Relaxed structures: amorphous Hf67Zr33 oxynitride with 48% N

A learned potential made each cell by melting and quenching, and DFT then relaxed it at 0 K.

A cell of the glass, with its volume free (Hf26N30O33Zr13), relaxed in r2SCAN+rVV10:
102
Lattice="10.9262 0 0 0 10.9262 0 0 0 10.9262" pbc="T T T"
Hf 1.398 3.766 0.133
O 2.539 5.483 0.092
O 7.046 8.085 0.136
O 2.223 8.191 0.06
Zr 9.672 0.693 0.328
Hf 6.486 2.232 0.363
Hf 9.386 3.798 0.481
Hf 6.416 9.929 0.789
Hf 3.249 1.119 0.857
N 4.965 6.176 0.94
Hf 0.74 9.284 1.115
N 5.215 0.806 1.319
Hf 3.844 7.866 1.283
Hf 6.969 6.679 1.586
N 8.43 2.287 1.69
N 2.454 2.924 1.729
Hf 4.191 4.369 1.729
O 8.291 5.091 1.71
N 2.406 10.488 1.857
O 6.005 3.664 2.037
O 0.012 4.278 1.997
N 10.333 10.627 2.212
O 5.177 8.984 2.395
O 7.652 9.927 2.402
O 8.608 7.441 2.464
N 0.181 7.693 2.57
Hf 9.971 5.909 2.885
Zr 8.285 0.733 3.223
N 3.198 7.355 3.156
Zr 4.806 0.042 3.331
Hf 7.519 3.637 3.385
Hf 1.252 0.196 3.501
Zr 9.532 8.935 3.488
Hf 1.551 3.732 3.582
O 6.314 6.652 3.584
O 3.591 4.267 3.68
N 6.391 1.355 3.85
O 0.682 5.54 4.127
Hf 1.465 7.497 4.134
O 8.71 5.063 4.278
N 0.733 2.039 4.402
Zr 4.724 7.84 4.419
N 3.153 0.39 4.526
O 8.66 2.313 4.556
N 0.66 9.475 4.564
O 8.765 10.396 4.804
O 5.47 9.75 4.863
N 6.421 3.97 5.206
N 8.944 7.563 5.266
Hf 7.142 6.137 5.49
Zr 4.402 4.214 5.728
Zr 6.578 1.904 5.829
N 4.58 6.212 5.794
Zr 2.264 1.628 5.997
N 2.363 3.753 5.986
N 3.221 8.639 5.96
Hf 9.842 2.702 6.168
O 1.03 7.154 6.208
Zr 8.108 9.236 6.397
Hf 4.407 10.421 6.48
N 4.518 1.736 6.606
Hf 1.234 9.35 6.574
O 10.516 4.511 6.676
Hf 10.01 6.466 6.678
N 6.621 7.813 6.746
O 6.798 0.02 6.809
O 8.123 5.41 7.122
Hf 3.129 6.921 7.059
O 10.16 9.4 7.094
N 0.45 2.037 7.302
N 8.154 2.413 7.323
N 2.327 10.906 7.394
Hf 1.312 3.998 7.648
N 4.804 4.221 8.034
O 1.895 5.797 8.345
O 4.917 9.789 8.305
Zr 7.005 4.073 8.361
O 10.157 7.117 8.503
Hf 7.648 0.684 8.6
O 1.438 8.538 8.564
O 7.969 9.342 8.599
Hf 4.242 2.269 8.706
Zr 6.197 7.947 8.742
N 4.115 7.331 8.813
O 9.63 0.453 8.989
Hf 0.994 1.185 9.128
Hf 10.043 9.204 9.117
N 6.175 2.035 9.174
N 2.152 3.031 9.283
O 6.391 5.958 9.331
Hf 3.18 9.535 9.381
Zr 4.385 5.491 9.696
N 3.067 0.637 9.846
Zr 0.934 6.787 9.917
O 7.801 3.768 10.228
O 10.792 5.088 10.425
N 0.376 10.443 10.395
N 7.586 0.4 10.745
N 10.758 2.341 10.708
O 4.583 3.369 10.826
O 10.493 8.035 10.783
O 4.639 9.242 10.814

A cell of the glass, with its volume free (Hf26N30O33Zr13), relaxed in r2SCAN+rVV10:
102
Lattice="10.8292 0 0 0 10.8292 0 0 0 10.8292" pbc="T T T"
O 6.314 3.611 0.04
N 3.234 1.124 0.115
N 9.031 3.253 0.054
Zr 10.062 6.715 0.13
Hf 7.08 7.823 0.211
Zr 2.149 4.922 0.384
Hf 3.661 7.71 0.383
O 5.884 1.075 0.537
O 0.393 0.155 0.622
O 9.393 8.594 0.682
O 8.217 6.105 0.798
Zr 4.386 2.64 0.939
N 1.7 8.418 0.936
Hf 10.363 1.927 1.018
N 4.289 9.618 0.958
N 5.598 6.875 1.191
O 8.629 0.828 1.332
Hf 2.311 10.447 1.26
O 0.391 5.65 1.643
O 2.981 6.246 1.73
O 7.146 9.05 1.823
O 2.703 3.637 1.905
Hf 7.039 4.764 1.921
Zr 5.847 10.599 2.213
O 5.18 3.994 2.47
O 4.622 1.417 2.693
O 7.56 3.038 2.777
Zr 1.387 7.496 2.819
N 10.543 2.443 2.916
Hf 8.989 9.461 2.907
N 2.239 0.195 3.177
Zr 5.879 7.486 3.2
Hf 0.408 4.367 3.389
N 10.316 7.979 3.597
N 7.182 0.485 3.744
Hf 3.487 4.585 3.674
N 7.112 5.836 3.673
N 5.133 9.43 3.794
Hf 5.833 2.455 3.94
Hf 8.781 1.797 4.043
O 1.826 5.864 4.116
Zr 0.927 1.285 4.253
O 2.462 8.482 4.263
N 7.72 8.514 4.281
N 10.004 10.75 4.285
N 4.521 6.353 4.37
N 9.728 4.866 4.489
N 1.799 3.267 4.599
Hf 8.812 6.739 4.615
Hf 3.52 10.277 4.632
N 4.67 3.687 5.113
Zr 6.589 9.943 5.286
N 7.273 2.956 5.445
O 5.033 0.905 5.497
N 10.178 2.325 5.731
Hf 5.873 5.257 5.667
Hf 3.155 7.126 5.771
Hf 10.781 9.304 5.787
O 1.701 10.75 5.949
Hf 8.848 4.038 6.207
O 9.931 7.426 6.385
N 4.222 9.069 6.442
N 7.819 5.825 6.463
Hf 1.234 3.548 6.557
O 7.512 0.606 6.665
N 1.554 8.187 6.919
Zr 5.985 2.126 6.985
O 2.213 5.486 6.957
N 4.676 6.374 7.086
N 7.11 8.683 7.11
O 10.589 4.79 7.296
Hf 9.702 1.368 7.444
N 9.833 10.074 7.48
O 2.913 3.104 7.625
Hf 2.643 9.806 7.637
Zr 0.574 6.677 7.834
Hf 8.386 7.201 7.819
N 5.713 4.013 7.893
Hf 5.322 8.071 7.99
N 0.474 2.305 8.244
N 8.471 3.037 8.187
O 3.773 0.649 8.311
Hf 3.83 4.838 8.261
Hf 7.635 10.273 8.321
O 6.369 1.059 8.899
O 6.751 6.686 9.132
N 10.193 7.836 9.14
O 1.438 10.571 9.121
Zr 2.298 1.886 9.242
Zr 7.21 4.517 9.221
O 9.043 5.589 9.226
O 3.768 8.86 9.213
Hf 10.274 3.836 9.325
O 8.983 0.442 9.578
N 6.412 9.289 9.699
O 0.718 5.541 9.761
O 3.339 6.157 9.824
Zr 10.534 9.797 9.773
Hf 4.786 10.686 9.983
O 3.474 3.64 10.094
Hf 7.671 1.739 10.613
O 0.909 3.079 10.719

A cell of the glass, with its volume free (Hf26N30O31Zr12), relaxed in r2SCAN+rVV10:
99
Lattice="10.8893 0 0 0 10.8893 0 0 0 10.8893" pbc="T T T"
O 4.855 3.5 0.213
O 2.483 4.841 0.558
N 5.347 6.167 0.563
O 7.997 5.899 0.812
N 10.533 4.878 0.995
O 2.444 10.029 1.029
Zr 4.562 10.668 0.969
Hf 8.056 0.947 1.217
Hf 6.517 4.499 1.197
Hf 3.149 2.969 1.403
O 7.978 3.024 1.443
Hf 1.041 0.862 1.493
N 0.618 7.972 1.458
Hf 1.21 5.987 1.758
Zr 9.138 7.89 1.779
N 6.291 0.372 2.096
N 9.921 1.312 2.051
N 3.583 1.132 2.198
O 4.526 8.998 2.239
O 8.772 9.85 2.259
Hf 9.962 3.428 2.352
N 1.198 2.837 2.464
Zr 4.98 6.98 2.462
N 7.052 7.787 2.566
O 2.875 6.959 2.724
Hf 2.137 8.987 2.696
N 6.209 5.158 3.054
O 3.807 3.721 3.239
N 0.937 10.545 3.21
Hf 6.601 9.71 3.385
O 9.481 6.885 3.54
Zr 9.911 10.855 3.745
N 1.08 5.459 3.769
Zr 4.469 1.293 4.094
N 8.946 4.289 4.074
Zr 7.557 6.427 4.238
Hf 1.934 3.532 4.286
N 4.962 10.331 4.618
O 6.027 2.589 4.679
Hf 5.05 4.592 4.704
N 4.721 6.732 4.653
O 7.983 10.445 4.699
O 2.503 8.733 4.77
O 9.625 1.627 4.943
Hf 2.536 6.575 4.977
Hf 10.401 5.591 5.106
Hf 7.993 2.984 5.247
O 6.719 8.245 5.21
O 2.955 2.051 5.346
O 10.348 9.489 5.531
O 0.444 3.662 5.703
N 3.177 4.73 5.675
Hf 4.682 8.642 5.696
O 6.789 4.769 5.922
N 8.823 6.843 6.112
Hf 8.415 8.984 6.054
N 0.769 6.811 6.282
Zr 1.24 9.106 6.535
Zr 10.836 1.829 6.649
O 8.931 3.042 7.023
O 1.312 0.197 7.054
N 3.105 7.856 7.059
Hf 3.074 3.445 7.309
O 5.41 9.426 7.474
O 9.805 0.711 7.998
O 6.653 1.385 8.006
Hf 6.618 5.132 7.968
O 1.204 2.589 8.101
Zr 9.558 7.099 8.065
N 8.21 9.207 8.057
N 4.825 4.16 8.192
Hf 1.582 6.522 8.214
O 3.733 1.723 8.276
N 0.336 8.527 8.596
N 2.394 4.755 8.72
Hf 4.114 8.412 8.787
Hf 6.564 10.427 8.845
Hf 8.545 2.142 8.873
O 5.407 6.642 8.857
Hf 2.08 0.808 9.018
N 7.975 6.274 9.023
N 10.697 5.662 9.061
Hf 5.432 2.491 9.265
N 2.985 9.948 9.421
Zr 9.635 10.015 9.395
N 7.225 3.736 9.485
N 2.767 7.204 9.924
N 9.966 3.008 9.95
Zr 0.982 3.792 10
Hf 3.988 5.412 9.962
N 8.163 0.405 10.145
O 5.383 0.707 10.24
Hf 9.128 4.875 10.233
O 5.748 9.03 10.193
Zr 6.873 7.301 10.436
Hf 1.517 8.816 10.427
O 0.441 10.723 10.441
N 2.067 2.053 10.738
O 8.802 8.375 10.693

A cell of the glass, with its volume free (Hf26N30O33Zr13), relaxed in r2SCAN+rVV10:
102
Lattice="10.9166 0 0 0 10.9166 0 0 0 10.9166" pbc="T T T"
Hf 5.451 9.003 0.101
O 1.266 9.792 0.094
N 5.753 2.338 0.18
Zr 8.38 8.103 0.306
N 1.853 6.585 0.676
O 0.641 1.724 0.759
N 8.499 1.888 0.796
O 4.613 5.736 0.812
O 6.503 7.782 1.317
Hf 2.28 8.564 1.27
Hf 4.441 1.502 1.424
N 9.312 9.956 1.367
Hf 2.809 4.75 1.453
Hf 10.854 6.341 1.74
Hf 7.724 0.244 1.792
Hf 7.157 3.361 1.825
O 5.579 10.645 1.83
Zr 10.073 2.87 1.898
O 0.776 4.389 1.852
O 2.978 10.797 1.956
O 4.143 8.473 2.11
O 8.941 4.568 2.164
N 9.062 7.408 2.157
N 3.153 2.893 2.541
Hf 5.199 6.709 2.502
O 0.74 8.169 2.502
Hf 1.833 1.251 2.952
N 6.303 4.94 3.01
N 5.698 2.117 3.06
Hf 9.874 9.05 3.119
N 8.436 2.078 3.265
N 3.463 5.667 3.403
Hf 8.178 6.083 3.433
N 0.234 2.442 3.625
Hf 4.267 10.132 3.59
O 0.367 10.572 3.636
N 10.707 5.875 3.775
N 8.347 10.488 3.928
Hf 4.802 3.89 3.975
O 6.451 7.493 3.998
Hf 1.016 4.303 4.168
N 2.893 0.557 4.528
Hf 9.86 1.046 4.492
Hf 6.84 1.409 4.602
O 9.058 7.899 4.711
N 3.336 8.711 4.773
Zr 7.331 8.97 5.092
N 5.716 10.494 5.063
O 8.437 5.553 5.307
Hf 3.328 6.688 5.319
Hf 1.645 9.821 5.336
N 6.399 3.143 5.601
O 2.358 3.406 5.573
O 4.539 5.123 5.721
Hf 10.342 6.535 5.704
O 1.589 5.981 5.914
O 0.454 0.631 5.977
N 10.531 4.219 6.027
O 0.341 8.449 5.996
O 8.833 1.803 6.109
Zr 8.338 3.921 6.416
Zr 2.581 1.489 6.508
Hf 4.651 9.529 6.744
O 4.256 7.534 7.031
N 6.701 8.674 7.002
Hf 5.235 3.864 7.126
N 2.687 10.299 7.097
Zr 1.2 4.207 7.209
O 9.192 10.219 7.275
N 4.257 2.06 7.424
O 6.924 5.239 7.415
Zr 10.259 1.156 7.644
N 9.68 6.854 7.722
N 1.239 2.294 8.04
Hf 6.051 6.94 7.993
Zr 10.588 8.725 8.065
O 9.007 3.634 8.377
Zr 7.52 9.814 8.668
O 7.141 0.919 8.753
O 6.118 3.203 8.786
O 4.531 5.545 8.755
O 1.554 8.028 8.77
N 4.929 10.106 8.789
O 0.548 10.624 8.751
N 0.895 5.156 9.042
Hf 5.083 1.277 9.126
Zr 9.764 5.487 9.143
Zr 2.626 9.983 9.215
O 9.718 1.429 9.543
Zr 2.461 6.387 9.629
N 6.704 7.867 9.668
N 9.336 9.208 9.678
Hf 7.885 2.571 9.827
Hf 1.867 2.382 10.066
N 3.266 0.943 10.243
Hf 5.377 4.404 10.349
O 3.527 8.443 10.435
N 3.127 3.9 10.535
Zr 10.409 10.76 10.695
N 7.386 4.393 10.829
O 9.815 6.562 10.811
O 7.116 10.166 10.862

A cell of the glass, with its volume free (Hf26N30O33Zr13), relaxed in r2SCAN+rVV10:
102
Lattice="10.9616 0 0 0 10.9616 0 0 0 10.9616" pbc="T T T"
O 0.666 0.183 0.165
O 2.972 7.852 0.19
O 4.262 2.6 0.319
Hf 0.893 6.925 0.428
Hf 9.708 9.92 0.36
N 6.416 10.82 0.718
Hf 9.008 4.339 0.794
O 1.663 2.916 0.934
Zr 2.335 9.976 1.054
N 5.024 5.072 1.251
N 7.367 3.187 1.374
O 10.424 5.844 1.387
O 5.964 7.958 1.399
O 3.97 0.177 1.475
Zr 7.726 1.126 1.641
N 2.199 5.661 1.567
Zr 0.202 1.486 1.709
O 7.816 5.874 1.71
Hf 4.087 6.818 1.713
Hf 3.334 3.799 1.84
O 8.916 8.614 1.777
O 10.232 3.279 2.114
O 0.882 8.6 2.082
N 9.691 0.144 2.223
Hf 5.48 10.007 2.33
O 3.533 8.887 2.505
O 1.666 0.432 2.627
Hf 6.473 4.495 2.803
Hf 0.494 4.894 2.97
Hf 7.608 7.491 2.958
N 6.656 0.529 3.398
N 4.708 3.492 3.392
Hf 10.089 9.438 3.511
N 3.759 6.528 3.823
Hf 2.114 7.93 3.759
N 2.053 3.886 3.87
N 6.386 8.858 3.932
O 6.436 6.164 3.958
O 0.716 6.571 4.215
O 9.162 7.692 4.262
O 7.273 3.299 4.366
Hf 2.265 0.056 4.5
Zr 5.526 1.981 4.531
N 10.193 4.46 4.627
N 0.786 9.517 4.819
N 4.168 0.481 4.905
Hf 3.768 4.667 4.943
N 9.172 10.576 4.947
Hf 5.1 7.664 5.094
Hf 7.194 10.337 5.125
O 1.127 1.453 5.257
N 3.307 8.78 5.314
Hf 10.018 6.332 5.647
Zr 0.823 3.503 5.729
Hf 8.625 3.648 5.775
Zr 10.592 0.263 6.216
O 6.392 0.987 6.236
O 4.883 3.231 6.161
O 10.045 2.202 6.45
N 8.238 5.564 6.415
O 5.184 6.173 6.41
O 5.884 9.289 6.537
N 2.511 4.507 6.572
Hf 1.832 8.818 6.689
Zr 4.388 10.821 6.845
O 0.158 7.585 7.022
N 10.91 4.893 7.134
N 2.261 10.733 7.133
O 8.563 9.016 7.229
Zr 6.578 5.802 7.846
Hf 6.397 2.271 7.911
N 8.176 3.265 7.887
Hf 3.578 3.466 8.013
Hf 1.659 5.919 8.023
N 2.792 7.712 8.1
O 4.352 1.497 8.23
N 10.571 0.023 8.348
O 7.643 0.518 8.346
Hf 7.08 9.532 8.456
N 5.5 4.16 8.602
Hf 9.507 4.884 8.606
Zr 9.832 8.217 8.646
O 1.756 2.375 8.846
N 8.571 6.702 8.852
O 5.166 10.144 8.893
Zr 1.573 0.381 9.034
Zr 9.263 1.607 8.965
N 5.924 7.489 9.243
N 2.771 4.788 9.318
Hf 3.999 8.449 9.468
N 0.333 5.889 9.697
O 6.377 1.977 9.933
N 8.323 9.039 10.037
N 10.045 3.393 10.082
N 3.049 10.346 10.127
Hf 1.174 3.852 10.192
O 7.62 5.014 10.279
O 0.074 8.624 10.409
Hf 4.833 0.689 10.586
Zr 7.4 7.23 10.637
Zr 5.88 3.833 10.669
O 9.012 0.864 10.837
